Relaxed structures: Pm-3m LuMg(100) on Fm-3m LaS(100)

5 cells of LuMg(100) on 4 of LaS(100), with [02-1] along [011]; the film is strained by +0.0% and +0.0% in the plane and +0.1% along its normal. The learned potential PET-MAD placed the film on the substrate, for up to three pairs of terminations. DFT then relaxed up to 6 Å on each side of the interface, with the rest of the substrate held and the rest of the film rigid, and the same atoms of each slab alone.

The interface (16 La, 20 Lu, 20 Mg and 16 S atoms), relaxed in r2SCAN+rVV10:
72
Lattice="8.2953 0 0 0 8.2953 0 0 0 38.4" pbc="T T F"
S 4.146 0.006 6.909
S 8.294 0.006 6.909
S 4.146 4.153 6.909
S 8.294 4.153 6.909
La 2.072 2.08 7.156
La 6.219 2.08 7.156
La 2.072 6.227 7.156
La 6.219 6.227 7.156
La 0 0.004 9.954
La 4.148 0.004 9.954
S 2.072 2.078 9.963
S 6.22 2.078 9.963
La 0 4.152 9.954
La 4.148 4.152 9.954
S 2.072 6.226 9.963
S 6.22 6.226 9.963
S 4.145 0.001 12.878
S 8.293 0 12.923
La 2.07 2.071 12.866
La 6.215 2.075 12.866
S 4.145 4.148 12.922
S 8.293 4.148 12.906
La 2.075 6.221 12.866
La 6.22 6.226 12.866
S 2.05 2.051 15.759
S 6.197 2.09 15.76
La 8.291 4.145 15.814
S 2.089 6.199 15.76
S 6.236 6.239 15.76
La 4.143 8.292 15.82
La 4.144 4.145 15.86
La 8.29 8.293 15.861
Lu 1.985 1.481 18.36
Lu 5.622 2.15 18.361
Lu 2.658 6.13 18.362
Lu 6.297 6.809 18.362
Lu 8.284 4.142 19.138
Mg 4.136 8.288 20.234
Mg 7.626 1.367 20.442
Mg 5.507 4.802 20.44
Mg 0.652 6.914 20.443
Mg 2.758 3.48 20.45
Lu 1.782 0.928 22.29
Lu 5.074 2.346 22.286
Lu 8.282 4.141 22.311
Lu 3.201 5.936 22.289
Lu 6.491 7.352 22.286
Mg 7.455 1.653 24.107
Mg 2.478 3.311 24.107
Mg 5.796 4.971 24.107
Mg 0.818 6.63 24.107
Mg 4.136 8.289 24.107
Lu 1.648 0.823 25.963
Lu 4.966 2.482 25.963
Lu 8.284 4.141 25.963
Lu 3.307 5.8 25.963
Lu 6.625 7.459 25.963
Mg 7.458 1.652 27.777
Mg 2.481 3.311 27.777
Mg 5.799 4.97 27.777
Mg 0.822 6.629 27.777
Mg 4.14 8.289 27.777
Lu 1.651 0.823 29.627
Lu 4.969 2.482 29.627
Lu 8.287 4.141 29.627
Lu 3.31 5.8 29.627
Lu 6.628 7.459 29.627
Mg 7.458 1.651 31.526
Mg 2.481 3.31 31.526
Mg 5.799 4.969 31.526
Mg 0.822 6.628 31.526
Mg 4.14 8.288 31.526

The strained slab of Pm-3m LuMg(100) alone (20 Lu and 20 Mg atoms), relaxed in r2SCAN+rVV10:
40
Lattice="8.2953 0 0 0 8.2953 0 0 0 25.92" pbc="T T F"
Lu 1.639 0.817 6.62
Lu 4.957 2.476 6.62
Lu 8.275 4.135 6.62
Lu 3.298 5.794 6.62
Lu 6.616 7.453 6.62
Mg 7.446 1.646 8.368
Mg 2.468 3.305 8.368
Mg 5.787 4.964 8.368
Mg 0.809 6.624 8.368
Mg 4.128 8.283 8.368
Lu 1.639 0.817 10.178
Lu 4.957 2.476 10.178
Lu 8.275 4.135 10.178
Lu 3.298 5.794 10.178
Lu 6.616 7.453 10.178
Mg 7.445 1.646 11.987
Mg 2.468 3.305 11.987
Mg 5.786 4.964 11.987
Mg 0.809 6.623 11.987
Mg 4.127 8.282 11.987
Lu 1.638 0.817 13.844
Lu 4.957 2.476 13.844
Lu 8.275 4.135 13.844
Lu 3.297 5.794 13.844
Lu 6.616 7.453 13.844
Mg 7.448 1.646 15.657
Mg 2.471 3.305 15.657
Mg 5.789 4.964 15.657
Mg 0.812 6.623 15.657
Mg 4.13 8.282 15.657
Lu 1.642 0.816 17.507
Lu 4.96 2.476 17.507
Lu 8.278 4.135 17.507
Lu 3.301 5.794 17.507
Lu 6.619 7.453 17.507
Mg 7.448 1.645 19.407
Mg 2.471 3.304 19.407
Mg 5.789 4.963 19.407
Mg 0.812 6.622 19.407
Mg 4.13 8.281 19.407

The interface (16 La, 20 Lu, 20 Mg and 16 S atoms), relaxed in r2SCAN+rVV10:
72
Lattice="8.2953 0 0 0 8.2953 0 0 0 38.4" pbc="T T F"
S 4.146 0.006 6.951
S 8.294 0.006 6.951
S 4.146 4.153 6.951
S 8.294 4.153 6.951
La 2.072 2.08 7.198
La 6.219 2.08 7.198
La 2.072 6.227 7.198
La 6.219 6.227 7.198
La 0 0.004 9.995
La 4.148 0.004 9.995
S 2.072 2.078 10.004
S 6.22 2.078 10.004
La 0 4.152 9.995
La 4.148 4.152 9.995
S 2.072 6.226 10.004
S 6.22 6.226 10.004
La 2.093 2.083 12.858
La 6.236 2.093 12.867
S 0.012 4.164 12.948
La 2.091 6.226 12.867
La 6.223 6.234 12.862
S 0.013 0.007 12.96
S 4.161 0.014 12.967
S 4.161 4.158 13.001
La 0.003 0.037 15.842
S 2.111 2.094 15.78
S 6.258 2.096 15.802
La 0.047 4.15 15.826
S 2.088 6.199 15.827
S 6.229 6.272 15.814
La 4.12 0.014 15.871
La 4.215 4.142 15.97
Mg 2.118 5.581 18.427
Mg 5.764 6.576 18.41
Mg 3.659 1.902 18.739
Mg 6.84 3.274 18.683
Mg 0.629 0.223 19.055
Lu 1.241 2.883 20.546
Lu 4.532 4.407 20.51
Lu 6.243 0.87 20.6
Lu 7.96 5.932 20.611
Lu 3.154 7.638 20.6
Mg 0.53 0.209 22.314
Mg 3.772 1.898 22.345
Mg 7.039 3.483 22.36
Mg 2.165 5.209 22.436
Mg 5.484 6.762 22.454
Lu 6.287 1.022 24.193
Lu 1.31 2.681 24.193
Lu 4.628 4.34 24.193
Lu 7.946 5.999 24.193
Lu 2.969 7.658 24.193
Mg 0.481 0.193 26.049
Mg 3.799 1.852 26.049
Mg 7.117 3.511 26.049
Mg 2.14 5.17 26.049
Mg 5.458 6.829 26.049
Lu 6.286 1.023 27.875
Lu 1.309 2.682 27.875
Lu 4.627 4.341 27.875
Lu 7.945 6 27.875
Lu 2.968 7.659 27.875
Mg 0.485 0.197 29.7
Mg 3.803 1.856 29.7
Mg 7.121 3.515 29.7
Mg 2.144 5.174 29.7
Mg 5.462 6.833 29.7
Lu 6.292 1.024 31.524
Lu 1.315 2.683 31.524
Lu 4.633 4.342 31.524
Lu 7.951 6.001 31.524
Lu 2.974 7.66 31.524

The strained slab of Pm-3m LuMg(100) alone (20 Lu and 20 Mg atoms), relaxed in r2SCAN+rVV10:
40
Lattice="8.2953 0 0 0 8.2953 0 0 0 25.92" pbc="T T F"
Mg 0.514 0.215 6.454
Mg 3.832 1.875 6.453
Mg 7.15 3.536 6.453
Mg 2.171 5.196 6.453
Mg 5.491 6.854 6.454
Lu 6.32 1.047 8.441
Lu 1.343 2.706 8.441
Lu 4.661 4.364 8.441
Lu 7.979 6.023 8.441
Lu 3.003 7.683 8.441
Mg 0.513 0.217 10.275
Mg 3.831 1.876 10.275
Mg 7.149 3.535 10.275
Mg 2.172 5.194 10.275
Mg 5.49 6.853 10.275
Lu 6.32 1.047 12.075
Lu 1.342 2.706 12.075
Lu 4.66 4.365 12.075
Lu 7.979 6.024 12.075
Lu 3.001 7.683 12.075
Mg 0.513 0.217 13.931
Mg 3.831 1.876 13.931
Mg 7.149 3.535 13.931
Mg 2.172 5.194 13.931
Mg 5.49 6.853 13.931
Lu 6.318 1.047 15.757
Lu 1.341 2.706 15.757
Lu 4.659 4.365 15.757
Lu 7.977 6.024 15.757
Lu 3 7.684 15.757
Mg 0.517 0.221 17.582
Mg 3.835 1.88 17.582
Mg 7.153 3.539 17.582
Mg 2.176 5.199 17.582
Mg 5.494 6.857 17.582
Lu 6.324 1.048 19.406
Lu 1.347 2.707 19.406
Lu 4.665 4.366 19.406
Lu 7.984 6.025 19.406
Lu 3.006 7.684 19.406
